Relaxed structures from a DFT study of Zr on C's site in SiC (P63mc)

They can include metastable forms and reference structures, such as a clean host or a free molecule. Learned potentials proposed many of the starting structures, and made any amorphous part.

A periodic cell (C47Si48Zr, charge +3, atomic moments summing to 0.6 μB), relaxed in r2SCAN:
96
Lattice="0 0 10.0772 9.2335 5.3309 0 0 10.6619 0" pbc="T T T"
Si 0.014 5.338 0.001
Si 1.552 7.991 0.016
Si 3.091 10.67 0
Si 6.158 10.675 0.016
C 1.752 2.789 1.739
C 0.033 0.021 1.878
C 0.021 5.333 1.89
C 6.187 5.349 1.922
C 3.117 5.363 1.882
C 1.545 8.003 1.903
C 4.576 8.042 1.877
C 7.73 8.014 1.878
C 3.09 10.679 1.889
C 6.165 10.663 1.903
C 4.664 13.345 1.882
C 7.713 13.27 1.877
Si 0.287 1.944 2.141
Si 6.059 7.173 2.413
Si 7.702 14.988 2.414
Si 4.621 4.445 2.532
Si 1.581 4.496 2.5
Si 0.026 7.096 2.531
Si 3.072 7.117 2.529
Si 1.576 9.771 2.534
Si 4.619 9.803 2.531
Si 7.711 9.807 2.534
Si 3.145 12.449 2.499
Si 6.16 12.429 2.528
Zr 8.08 6.442 3.722
C 3.046 1.763 4.385
C 1.511 4.422 4.385
C 4.594 4.429 4.416
C 0.003 7.105 4.421
C 3.077 7.082 4.417
C 1.599 9.715 4.431
C 4.615 9.778 4.421
C 7.675 9.854 4.431
C 6.133 12.45 4.417
C 6.117 7.14 4.463
C 7.702 15.055 4.463
Si 1.44 2.609 4.96
Si 4.583 2.658 5.044
Si 3.055 5.307 5.044
Si 0.013 5.342 5.053
Si 6.067 5.28 5.123
Si 1.554 7.94 5.064
Si 4.562 8.02 5.076
Si 3.093 10.668 5.052
Si 6.114 10.703 5.064
Si 7.688 13.268 5.076
Si 7.51 8.254 5.277
Si 0.13 10.375 5.276
C 1.498 2.642 6.887
C -0.001 5.33 6.932
C 3.069 5.331 6.915
C 1.534 7.984 6.943
C 3.076 10.662 6.932
C 6.143 10.663 6.942
C 4.612 13.319 6.915
C 6.146 5.325 6.964
C 4.601 7.998 6.952
C 7.688 13.312 6.952
C 7.66 8.021 7.051
C 0.004 10.619 7.051
Si 3.078 3.554 7.505
Si 0.012 3.569 7.574
Si 1.54 6.209 7.571
Si 4.598 6.22 7.575
Si 7.681 6.211 7.589
Si -0.001 8.827 7.622
Si 3.061 8.889 7.573
Si 6.105 8.913 7.622
Si 7.69 11.533 7.573
Si 1.558 11.552 7.573
Si 4.609 11.556 7.571
Si 6.146 14.198 7.575
C 3.128 3.583 9.385
C 1.561 0.905 9.454
C 0.026 3.564 9.454
C 1.552 6.223 9.462
C 4.63 6.236 9.466
C 7.705 6.225 9.469
C 0.01 8.867 9.492
C 3.071 8.897 9.459
C 6.146 8.901 9.492
C 7.702 11.539 9.459
C 4.626 11.559 9.462
C 6.177 14.219 9.466
Si 1.617 2.711 9.966
Si 7.703 8.012 10.04
Si 0.017 10.661 10.04
Si 4.633 2.675 10.064
Si 3.094 5.341 10.064
Si 6.167 5.337 10.064
Si 4.6 8.015 10.064
Si 7.702 13.304 10.064

A periodic cell (C47Si48Zr), relaxed in r2SCAN:
96
Lattice="0 0 10.0772 9.2335 5.3309 0 0 10.6619 0" pbc="T T T"
Si 1.503 2.674 0.004
Si 4.597 2.669 0.015
Si 3.056 5.324 0.017
Si 6.115 5.332 0.005
Si 4.604 7.979 0.008
Si 7.663 8.004 0.004
Si 6.136 10.661 0.022
Si 9.21 10.666 0.016
Si 7.664 13.302 0
Zr 0.886 10.961 1.69
C 1.538 7.919 1.84
C 1.518 2.686 1.918
C 4.608 2.676 1.896
C 3.08 5.305 1.897
C 6.155 5.34 1.883
C 4.63 7.971 1.879
C 7.605 8.098 1.89
C 3.18 10.668 1.894
C 6.14 10.691 1.9
C 9.226 10.675 1.9
C 7.683 13.325 1.88
Si 4.627 4.446 2.521
Si 1.53 4.455 2.538
Si 7.784 4.503 2.468
Si 3.1 7.065 2.512
Si 6.144 7.101 2.519
Si 4.653 9.748 2.547
Si 7.658 9.844 2.527
Si 6.147 12.459 2.519
Si 9.21 12.456 2.515
Si 3.096 1.806 2.575
Si 9.083 7.456 2.762
Si 2.188 9.338 2.835
C 4.605 4.448 4.413
C 1.531 4.465 4.433
C 7.676 4.455 4.413
C 3.074 7.1 4.418
C 6.151 7.12 4.42
C 4.628 9.785 4.446
C 7.676 9.811 4.424
C 6.135 12.455 4.411
C 9.225 12.46 4.413
C 3.058 1.791 4.455
C 1.558 9.787 4.498
C 9.2 7.206 4.573
Si 6.146 5.331 5.024
Si 9.197 5.36 5.009
Si 4.611 8 5.049
Si 9.222 10.683 5.047
Si 7.67 13.351 5.016
Si 1.534 2.711 5.103
Si 4.612 2.683 5.053
Si 3.075 5.33 5.053
Si 1.534 7.97 5.078
Si 7.644 8.058 5.099
Si 3.099 10.684 5.104
Si 6.148 10.692 5.059
C 4.597 2.672 6.939
C 3.06 5.323 6.939
C 6.118 5.33 6.906
C 9.206 5.329 6.91
C 1.536 7.976 6.931
C 4.597 7.996 6.936
C 6.133 10.673 6.943
C 9.214 10.666 6.935
C 7.656 13.315 6.895
C 1.527 2.676 6.973
C 7.651 8.033 6.953
C 3.07 10.67 6.968
Si 7.634 6.242 7.499
Si 9.202 14.172 7.479
Si 1.514 0.888 7.563
Si 3.067 3.556 7.588
Si 6.14 3.559 7.554
Si 1.524 6.203 7.572
Si 4.593 6.217 7.563
Si 3.064 8.88 7.563
Si 6.12 8.902 7.583
Si 9.209 8.894 7.577
Si 4.608 11.566 7.579
Si 7.673 11.552 7.565
C 9.191 14.098 9.326
C 1.507 0.877 9.442
C 7.586 6.256 9.365
C 3.058 3.546 9.476
C 6.136 3.553 9.453
C 1.521 6.202 9.459
C 4.582 6.211 9.454
C 3.062 8.871 9.452
C 6.123 8.894 9.467
C 9.204 8.887 9.468
C 7.667 11.534 9.457
C 4.605 11.561 9.466
Si 9.055 15.88 9.716
Si 1.514 7.987 10.047
Si 3.089 10.638 10.048

A periodic cell (C47Si48Zr, charge -2), relaxed in r2SCAN:
96
Lattice="0 0 10.0772 9.2335 5.3309 0 0 10.6619 0" pbc="T T T"
Si 0.024 5.345 0.01
Si 3.103 5.339 0.003
Si 6.195 5.358 0.015
Si 4.641 8.011 0.009
Si 6.174 10.68 0.003
Si 7.739 13.348 0.014
Si 0.044 0.025 0.134
C 4.541 2.621 1.829
C 1.604 2.789 1.844
C 3.216 10.655 1.845
C 3.129 5.332 1.883
C 0.044 5.369 1.892
C 6.158 5.407 1.87
C 1.667 7.887 1.855
C 4.675 8.015 1.891
C 7.663 8.16 1.854
C 6.182 10.706 1.883
C 7.764 13.29 1.869
Si 0.029 2.033 2.385
Si 1.775 9.67 2.386
Si 3.04 1.755 2.475
Si 4.614 4.383 2.528
Si 1.581 4.507 2.504
Si 3.169 7.074 2.509
Si 6.222 7.132 2.513
Si 0.055 7.153 2.513
Si 4.693 9.777 2.504
Si 7.71 9.869 2.508
Si 6.104 12.465 2.528
Zr 8.817 5.091 2.685
Si 6.825 14.601 2.868
C 3.064 1.768 4.379
C 1.531 4.439 4.405
C 4.572 4.448 4.441
C 0.002 7.108 4.42
C 3.087 7.102 4.407
C 6.158 7.108 4.42
C 9.206 7.083 4.359
C 1.504 9.761 4.359
C 4.611 9.767 4.405
C 7.694 9.782 4.407
C 6.138 12.396 4.441
C 7.601 4.388 4.583
Si 1.524 2.644 5
Si 4.604 2.657 5.03
Si 0.001 5.33 5.028
Si 3.055 5.336 5.045
Si 1.541 7.996 5.018
Si 4.618 7.996 5.028
Si 7.697 7.997 5.018
Si 6.15 10.638 5.045
Si 3.052 10.658 4.999
Si 6.102 5.344 5.11
Si 7.68 13.274 5.109
Si 9.223 15.986 5.128
C 1.54 2.665 6.9
C 4.618 2.666 6.919
C 0.003 5.333 6.918
C 3.074 5.341 6.926
C 1.549 7.998 6.912
C 4.621 7.997 6.919
C 7.701 8.004 6.912
C 3.078 10.662 6.899
C 6.163 10.653 6.926
C 0.008 0.004 6.976
C 6.139 5.344 6.974
C 7.698 13.306 6.973
Si 0.009 3.559 7.548
Si 3.08 3.563 7.54
Si 3.087 8.889 7.548
Si 4.626 11.547 7.54
Si 1.559 0.899 7.578
Si 6.158 3.555 7.582
Si 1.542 6.222 7.556
Si 4.607 6.233 7.584
Si 7.694 6.239 7.587
Si 0.017 8.873 7.587
Si 6.161 8.886 7.556
Si 7.702 11.536 7.584
C 0.021 3.571 9.437
C 3.104 3.579 9.416
C 1.561 6.216 9.437
C 7.716 6.252 9.449
C 0.04 8.888 9.449
C 3.103 8.894 9.437
C 6.164 8.905 9.437
C 4.651 11.561 9.416
C 1.582 0.913 9.459
C 6.177 3.566 9.473
C 4.633 6.237 9.463
C 7.717 11.555 9.462
Si 1.574 2.696 10.054
Si 4.615 2.664 10.06
Si 1.57 7.984 10.066
Si 7.7 8.029 10.066
Si 3.122 10.677 10.055

A periodic cell (C91Si92Zr), relaxed in r2SCAN:
184
Lattice="1.5389 7.9964 10.0772 10.7724 7.9964 0 -9.2335 10.6619 0" pbc="T T T"
Si -0.01 5.338 0.001
Si 3.077 5.332 0.009
Si 6.155 5.333 0.003
Si -1.544 7.999 -0.001
Si 1.535 7.994 0.003
Si 4.612 7.995 0.004
Si -3.079 10.657 0.007
Si -0.002 10.661 0.005
Si 3.08 10.659 0.005
Si 6.157 10.656 0
Si -4.628 13.323 0.009
Si -1.548 13.32 0.006
Si 1.54 13.323 0.003
Si 4.626 13.316 0.004
Si -0.007 15.97 -0.001
Zr 2.344 19.126 1.59
C 1.547 2.726 1.904
C 3.086 5.345 1.892
C -0.009 5.354 1.884
C -4.612 7.993 1.884
C -1.541 8.005 1.885
C 1.542 8 1.886
C 4.627 7.997 1.888
C 7.71 8.009 1.874
C -6.104 10.644 1.908
C -3.067 10.661 1.892
C 0.004 10.662 1.889
C 3.081 10.655 1.889
C 6.157 10.653 1.888
C 9.139 10.764 1.858
C -4.619 13.327 1.895
C -1.541 13.33 1.89
C 1.542 13.314 1.889
C 4.639 13.28 1.888
C 7.668 13.366 1.879
C 3.124 15.857 1.865
C -3.064 15.998 1.886
C 0.024 15.992 1.879
Si -1.581 4.508 2.508
Si 1.537 4.474 2.528
Si -3.083 7.123 2.512
Si -0.001 7.122 2.508
Si 3.088 7.118 2.512
Si 6.184 7.117 2.511
Si -4.597 9.763 2.534
Si -1.533 9.778 2.515
Si 1.543 9.774 2.511
Si 4.621 9.77 2.516
Si 7.689 9.769 2.517
Si -3.071 12.437 2.522
Si 0 12.441 2.511
Si 3.082 12.428 2.518
Si 6.166 12.42 2.519
Si 4.656 15.034 2.517
Si -4.605 15.115 2.516
Si -1.515 15.12 2.512
Si 1.54 15.088 2.519
Si 0.13 17.841 2.47
Si -6.136 12.454 2.569
Si 10.652 10.256 2.777
Si 3.429 17.426 2.778
C 1.55 4.461 4.42
C -0.005 7.109 4.396
C 3.087 7.113 4.403
C -4.598 9.775 4.429
C -1.533 9.775 4.406
C 1.541 9.776 4.402
C 4.621 9.774 4.411
C 7.705 9.776 4.419
C -6.157 12.44 4.45
C -3.072 12.441 4.416
C 0.003 12.448 4.401
C 3.08 12.437 4.412
C 6.158 12.431 4.416
C 9.216 12.449 4.407
C -4.601 15.104 4.405
C -1.524 15.112 4.408
C 1.553 15.109 4.42
C 4.624 15.087 4.421
C 7.686 15.105 4.403
C -3.063 17.774 4.406
C 0.017 17.778 4.42
C 3.134 17.738 4.562
C 1.539 20.501 4.561
Si -0.011 5.332 5.019
Si -1.549 7.993 5.012
Si 1.537 7.995 5.006
Si 4.629 7.996 5.024
Si -3.063 10.665 5.042
Si 0.004 10.674 5.011
Si 3.079 10.661 5.027
Si 6.159 10.657 5.039
Si -4.603 13.333 5.047
Si -1.532 13.338 5.031
Si 1.541 13.329 5.034
Si 4.62 13.313 5.045
Si 7.683 13.334 5.041
Si -6.134 15.999 5.02
Si -3.061 15.999 5.028
Si 0.011 16.011 5.033
Si 6.157 15.99 5.044
Si -1.518 18.654 5.033
Si 1.541 18.661 5.047
Si 9.201 10.693 5.106
Si 3.092 15.951 5.109
Si 4.656 18.66 5.103
Si 3.098 21.361 5.099
C 1.521 7.983 6.896
C -3.074 10.662 6.928
C -0.005 10.682 6.888
C 3.071 10.66 6.915
C 6.15 10.659 6.93
C -4.606 13.327 6.932
C -1.536 13.334 6.92
C 1.539 13.327 6.925
C 4.613 13.319 6.935
C 7.684 13.325 6.931
C 10.75 13.311 6.893
C -6.132 15.98 6.896
C -3.071 15.995 6.919
C 0.005 15.995 6.928
C 6.148 15.99 6.93
C 9.208 15.98 6.887
C -4.616 18.655 6.913
C -1.539 18.66 6.929
C 1.545 18.663 6.944
C 3.079 15.973 6.973
C 4.634 18.665 6.97
C -0.023 21.331 6.97
C 3.092 21.334 6.966
Si -0.051 8.907 7.466
Si 3.075 8.881 7.52
Si -1.542 11.559 7.548
Si 1.532 11.55 7.54
Si 9.227 14.213 7.545
Si -7.697 16.824 7.47
Si -4.612 16.879 7.542
Si 4.611 11.542 7.557
Si 7.677 11.553 7.582
Si -3.072 14.222 7.554
Si 0.001 14.22 7.555
Si 3.076 14.2 7.579
Si 6.15 14.214 7.564
Si -1.535 16.884 7.554
Si 1.537 16.883 7.57
Si 4.619 16.878 7.578
Si 7.687 16.879 7.552
Si -3.079 19.545 7.555
Si -0.004 19.543 7.571
Si 3.083 19.549 7.578
Si 6.17 19.551 7.576
Si 1.532 22.21 7.57
Si 4.633 22.21 7.571
C 10.666 16.925 9.328
C 3.067 24.762 9.333
C 3.067 8.879 9.392
C -1.548 11.561 9.441
C 1.523 11.556 9.438
C -3.081 14.218 9.447
C -0.005 14.22 9.45
C 9.235 14.214 9.444
C -4.619 16.87 9.44
C 7.678 16.878 9.444
C 4.61 11.546 9.456
C 3.075 14.207 9.465
C 6.152 14.214 9.456
C -1.543 16.882 9.45
C 1.535 16.881 9.46
C 4.613 16.877 9.463
C -3.083 19.545 9.456
C -0.006 19.541 9.461
C 3.078 19.543 9.465
C 6.161 19.542 9.461
C -1.553 22.211 9.469
C 1.529 22.195 9.457
C 4.628 22.199 9.457
Si 1.378 7.903 9.634
Si 3.058 10.684 10.05
Si -0.015 10.67 10.053
Si -1.547 13.336 10.071
Si -3.075 15.988 10.076
Si 9.211 15.995 10.071
Si -4.607 18.634 10.051
Si 4.622 23.973 10.061

A periodic cell (C91Si92Zr, charge +2), relaxed in r2SCAN:
184
Lattice="1.5389 7.9964 10.0772 10.7724 7.9964 0 -9.2335 10.6619 0" pbc="T T T"
Si -1.539 2.692 0.01
Si -3.08 5.335 0.007
Si -0.004 5.336 0.013
Si 3.082 5.335 0.014
Si 6.152 5.329 0.009
Si -1.534 7.994 0.012
Si 1.54 7.993 0.016
Si 4.617 7.994 0.017
Si 7.691 7.986 0.014
Si -3.061 10.657 0.008
Si 0.006 10.662 0.016
Si 3.08 10.663 0.018
Si 6.157 10.662 0.014
Si -4.612 13.331 0.01
Si -1.542 13.324 0.012
Si 1.536 13.331 0.014
Si 4.622 13.331 0.012
Si -0.021 15.988 0.016
Zr 2.136 18.597 1.128
C 1.526 2.621 1.871
C -0.009 5.322 1.901
C 3.072 5.319 1.899
C -4.625 7.999 1.889
C -1.542 7.991 1.901
C 1.535 7.99 1.904
C 4.611 7.986 1.902
C 7.691 8 1.887
C -6.17 10.647 1.885
C -3.079 10.654 1.894
C 0.001 10.659 1.903
C 3.073 10.659 1.904
C 6.144 10.663 1.896
C 9.183 10.706 1.893
C -4.624 13.315 1.897
C -1.552 13.307 1.894
C 1.54 13.329 1.897
C 4.608 13.332 1.895
C 7.675 13.344 1.891
C -0.024 15.942 1.894
C -3.079 15.984 1.89
C 3.058 16.026 1.892
Si 1.528 4.424 2.515
Si -1.569 4.463 2.526
Si -3.087 7.11 2.523
Si -0.001 7.103 2.525
Si 3.072 7.1 2.526
Si 6.165 7.102 2.515
Si -4.601 9.764 2.523
Si -1.538 9.77 2.524
Si 1.537 9.767 2.525
Si 4.613 9.768 2.52
Si 7.677 9.771 2.525
Si -6.157 12.435 2.542
Si -3.08 12.428 2.527
Si -0.004 12.44 2.52
Si 3.072 12.439 2.522
Si 6.15 12.439 2.526
Si -4.615 15.098 2.521
Si -1.549 15.081 2.524
Si 1.516 15.099 2.537
Si 4.625 15.095 2.525
Si 0.041 17.754 2.513
Si 10.68 9.837 2.622
Si 3.316 17.614 2.889
C 1.538 4.428 4.41
C -0.004 7.101 4.434
C 3.076 7.104 4.435
C -4.611 9.777 4.424
C -1.539 9.772 4.417
C 1.538 9.771 4.434
C 4.618 9.772 4.412
C 7.696 9.768 4.42
C -6.16 12.427 4.436
C -3.077 12.436 4.421
C 0.002 12.449 4.411
C 3.076 12.449 4.411
C 6.152 12.435 4.42
C 9.217 12.435 4.418
C -4.606 15.097 4.412
C -1.529 15.1 4.417
C 1.549 15.112 4.433
C 4.614 15.101 4.423
C 7.681 15.101 4.414
C -3.06 17.76 4.403
C 0.014 17.764 4.434
C 1.531 20.451 4.487
C 3.134 17.739 4.649
Si -0.013 5.309 5.019
Si -1.56 7.992 5.017
Si 1.532 7.994 5.016
Si 4.644 7.989 5.003
Si -3.072 10.665 5.047
Si -0.008 10.68 5.014
Si 3.085 10.679 5.009
Si 6.159 10.658 5.037
Si -4.611 13.325 5.047
Si -1.538 13.331 5.042
Si 1.538 13.332 5.044
Si 4.618 13.323 5.044
Si 7.684 13.326 5.044
Si -6.146 15.973 5.014
Si -3.063 15.987 5.032
Si 6.152 15.994 5.049
Si -1.524 18.65 5.039
Si 9.216 10.665 5.07
Si 3.087 15.941 5.136
Si 0.003 15.996 5.052
Si 1.531 18.658 5.08
Si 4.668 18.672 5.133
Si 3.079 21.322 5.068
C -3.076 10.664 6.937
C -0.011 10.705 6.898
C 3.088 10.701 6.891
C 6.158 10.663 6.929
C -4.608 13.325 6.938
C -1.538 13.338 6.931
C 1.541 13.33 6.934
C 4.618 13.333 6.934
C 7.689 13.328 6.933
C 10.75 13.301 6.907
C -6.132 15.97 6.904
C -3.068 15.993 6.922
C 0.006 15.99 6.942
C 6.145 15.994 6.936
C 9.193 15.983 6.903
C -4.572 18.646 6.884
C -1.526 18.654 6.933
C 1.531 8.001 7.011
C 3.079 15.97 6.993
C 1.544 18.657 6.963
C 4.64 18.668 6.992
C -0.013 21.321 6.951
C 3.085 21.323 6.951
Si 3.22 8.962 7.441
Si -0.155 8.979 7.471
Si -7.695 16.734 7.481
Si -4.595 16.873 7.536
Si -1.555 11.577 7.564
Si 1.538 11.565 7.552
Si 4.636 11.569 7.556
Si 7.691 11.552 7.573
Si -3.072 14.221 7.562
Si 0.001 14.219 7.57
Si 3.078 14.201 7.595
Si 6.153 14.219 7.57
Si 9.221 14.208 7.559
Si -1.529 16.88 7.564
Si 1.537 16.878 7.588
Si 4.617 16.879 7.594
Si 7.667 16.887 7.569
Si 0.005 19.542 7.577
Si 3.082 19.546 7.588
Si -3.044 19.551 7.551
Si 6.171 19.555 7.593
Si 1.529 22.187 7.57
Si 4.63 22.192 7.57
Si 1.501 8.037 8.924
C 3.141 8.917 9.31
C 1.538 11.552 9.447
C -4.597 16.877 9.429
C 10.742 16.915 9.398
C 3.073 24.875 9.397
C -1.539 11.554 9.456
C 4.624 11.554 9.452
C -3.077 14.218 9.455
C 0 14.215 9.464
C 3.078 14.207 9.479
C 6.156 14.217 9.461
C 9.236 14.219 9.45
C -1.532 16.88 9.46
C 1.542 16.88 9.477
C 4.619 16.881 9.478
C 7.697 16.88 9.46
C 0.007 19.546 9.467
C -3.056 19.552 9.451
C 3.083 19.552 9.475
C 6.161 19.554 9.477
C -1.54 22.213 9.463
C 1.538 22.214 9.458
C 4.618 22.224 9.467
Si 3.082 10.693 10.048
Si -4.557 18.637 10.031
Si -3.061 15.985 10.076
Si 4.645 23.999 10.06

A periodic cell (C91Si92Zr, charge +4), relaxed in r2SCAN:
184
Lattice="1.5389 7.9964 10.0772 10.7724 7.9964 0 -9.2335 10.6619 0" pbc="T T T"
Si 1.533 2.68 0
Si -3.077 5.323 0.007
Si -0.001 5.332 0.008
Si 3.069 5.332 0.005
Si -4.612 7.987 0.009
Si -1.541 7.989 0.016
Si 1.534 7.994 0.011
Si 4.592 7.989 0.002
Si -6.145 10.642 0.01
Si -3.081 10.655 0.018
Si 0 10.658 0.019
Si 3.076 10.662 0.014
Si 6.15 10.665 0.007
Si -4.622 13.324 0.013
Si -1.556 13.311 0.009
Si 1.54 13.323 0.014
Si 4.621 13.33 0.01
Zr 0.984 18.338 1.028
C 1.579 2.666 1.891
C 0.007 5.312 1.897
C 3.086 5.333 1.895
C -4.623 7.997 1.894
C -1.54 7.988 1.903
C 1.54 7.994 1.901
C 4.617 8 1.892
C 7.723 7.978 1.869
C 9.279 10.553 1.87
C -6.13 10.681 1.9
C -3.07 10.664 1.9
C 0.005 10.665 1.904
C 3.08 10.67 1.901
C 6.167 10.655 1.894
C -4.6 13.333 1.896
C -1.535 13.328 1.893
C 7.703 13.296 1.891
C 1.535 13.352 1.897
C 4.606 13.35 1.895
C -3.08 15.989 1.883
C -0.002 16.03 1.874
C 3.01 16.083 1.876
Si -1.521 4.422 2.521
Si 1.556 4.453 2.526
Si -3.076 7.093 2.521
Si 0.001 7.104 2.52
Si 3.074 7.108 2.522
Si 6.126 7.089 2.513
Si -4.587 9.77 2.538
Si -1.535 9.771 2.523
Si 1.541 9.775 2.521
Si 4.617 9.779 2.521
Si 7.692 9.761 2.545
Si -3.071 12.436 2.533
Si 0.002 12.443 2.526
Si 6.152 12.439 2.529
Si -6.112 12.454 2.542
Si 3.072 12.452 2.524
Si -4.615 15.1 2.524
Si -1.569 15.084 2.524
Si 4.619 15.127 2.534
Si 1.526 15.113 2.55
Si 3.185 17.823 2.646
Si 1.644 20.49 2.638
Si -0.29 17.604 2.875
C 1.542 4.429 4.416
C -0.002 7.098 4.429
C 3.076 7.104 4.43
C -4.62 9.772 4.426
C -1.544 9.769 4.414
C 1.538 9.77 4.43
C 4.616 9.774 4.413
C 7.693 9.754 4.432
C -6.147 12.438 4.432
C -3.076 12.436 4.423
C -0.002 12.445 4.414
C 6.145 12.435 4.417
C 9.223 12.413 4.403
C 3.07 12.451 4.411
C -4.607 15.099 4.414
C -1.538 15.1 4.419
C 1.524 15.116 4.436
C 4.598 15.114 4.417
C 7.678 15.091 4.407
C -3.075 17.766 4.409
C 3.082 17.779 4.479
C 1.55 20.43 4.474
C -0.047 17.742 4.625
Si -0.012 5.306 5.006
Si -1.564 7.988 5.003
Si 1.538 7.995 5.001
Si 4.624 7.998 5.012
Si -3.079 10.662 5.043
Si -0.01 10.673 5.011
Si 3.081 10.68 5.01
Si 6.148 10.664 5.045
Si -1.542 13.318 5.047
Si 1.533 13.325 5.047
Si 4.608 13.33 5.039
Si 7.68 13.317 5.03
Si -6.143 15.976 5.016
Si -3.078 15.986 5.047
Si 6.145 15.991 5.041
Si 9.22 10.653 5.062
Si -4.606 13.325 5.052
Si -0.015 15.938 5.137
Si 3.069 15.984 5.073
Si -1.59 18.67 5.131
Si 1.541 18.655 5.107
Si 4.637 18.669 5.082
Si 3.102 21.322 5.075
C -3.084 10.661 6.933
C -0.012 10.692 6.901
C 3.089 10.702 6.9
C 6.152 10.66 6.934
C -4.61 13.32 6.939
C -1.542 13.331 6.936
C 1.535 13.328 6.935
C 4.612 13.337 6.927
C 7.681 13.316 6.918
C 10.737 13.289 6.891
C -6.132 15.964 6.904
C -3.076 15.991 6.933
C 3.069 15.991 6.948
C 6.138 15.99 6.928
C 9.186 15.974 6.891
C -4.577 18.647 6.902
C -0.011 21.307 6.939
C 1.541 7.994 6.998
C -0.005 15.971 6.99
C -1.551 18.658 6.986
C 1.538 18.653 6.971
C 4.618 18.659 6.955
C 3.082 21.316 6.95
Si -0.149 8.955 7.443
Si -7.705 16.715 7.446
Si 3.235 8.976 7.456
Si 1.538 11.563 7.55
Si 9.205 14.197 7.524
Si 7.655 16.886 7.546
Si 7.688 11.544 7.565
Si -1.56 11.565 7.557
Si 4.633 11.578 7.561
Si -3.078 14.214 7.569
Si -0.004 14.2 7.591
Si 3.073 14.216 7.572
Si 6.146 14.217 7.557
Si -4.605 16.873 7.554
Si -1.544 16.872 7.593
Si 1.536 16.872 7.596
Si 4.606 16.879 7.575
Si -0.002 19.538 7.593
Si 3.08 19.538 7.591
Si 6.155 19.545 7.577
Si -3.063 19.558 7.59
Si 1.526 22.174 7.557
Si 4.629 22.184 7.569
Si 1.581 8.018 8.871
C 3.089 8.887 9.414
C 1.539 11.541 9.446
C 9.205 14.197 9.421
C -4.621 16.881 9.448
C 7.67 16.883 9.448
C 10.733 16.875 9.352
C 3.056 24.842 9.356
C -1.537 11.537 9.456
C 4.611 11.546 9.458
C -3.076 14.211 9.462
C -0.002 14.203 9.476
C 3.072 14.211 9.464
C 6.145 14.212 9.452
C -1.545 16.876 9.477
C 1.535 16.878 9.479
C 4.608 16.882 9.466
C -3.092 19.544 9.475
C -0.006 19.54 9.476
C 3.077 19.549 9.477
C 6.156 19.55 9.469
C -1.547 22.202 9.457
C 1.529 22.191 9.453
C 4.614 22.218 9.463
Si 0.007 10.671 10.048
Si 9.157 15.96 10.019
Si 1.473 23.939 10.025
Si 7.662 13.308 10.071
Si 4.633 23.987 10.055
